Relaxed surfaces of MnPd4 (I4/m)

Miller indices refer to the conventional cell with roughly a = 6.2 Å, c = 4.0 Å. A slab's termination, or an adsorbate's site, needn't be the most stable one. Unless it was free, the lattice is the bulk crystal's, which may come from another functional.

A (121) slab with CO added as an adsorbate (CMn8OPd32, net moment 0.4 μB), relaxed in r2SCAN with the first 20 atoms held:
42
Lattice="7.3041 0 0 3.0704 9.045 0 0 0 21.0594" pbc="T T F"
Pd 6.233 1.24 5.906
Pd 3.588 2.133 5.899
Pd 8.292 3.038 5.907
Pd 5.691 3.94 5.923
Pd 7.769 5.763 5.906
Pd 5.124 6.655 5.899
Pd 9.827 7.56 5.907
Pd 7.226 8.462 5.923
Mn 1.528 0.33 5.962
Mn 3.063 4.853 5.962
Pd 7.244 0.047 8.146
Mn 6.716 2.756 8.135
Pd 4.108 3.67 8.149
Pd 8.779 4.569 8.146
Mn 8.251 7.278 8.135
Pd 5.643 8.193 8.149
Pd 4.649 0.948 8.169
Pd 2.027 1.852 8.162
Pd 6.184 5.471 8.169
Pd 3.562 6.374 8.162
Mn 3.072 0.655 10.427
Pd 7.756 1.569 10.422
Pd 5.148 2.471 10.391
Pd 2.549 3.355 10.425
Pd 7.226 4.275 10.404
Mn 4.613 5.185 10.417
Pd 9.307 6.084 10.396
Pd 6.679 7.002 10.408
Pd 4.08 7.896 10.41
Pd 8.748 8.789 10.414
Mn 8.261 3.097 12.599
Pd 5.661 4.014 12.63
Pd 3.041 4.886 12.649
Pd 5.097 6.688 12.647
Mn 9.829 7.575 12.592
Pd 1.482 0.372 12.654
Pd 6.198 1.263 12.717
Pd 3.565 2.189 12.712
Pd 7.758 5.802 12.656
Pd 7.181 8.485 12.736
C 4.59 0.978 14.021
O 4.612 0.981 15.195
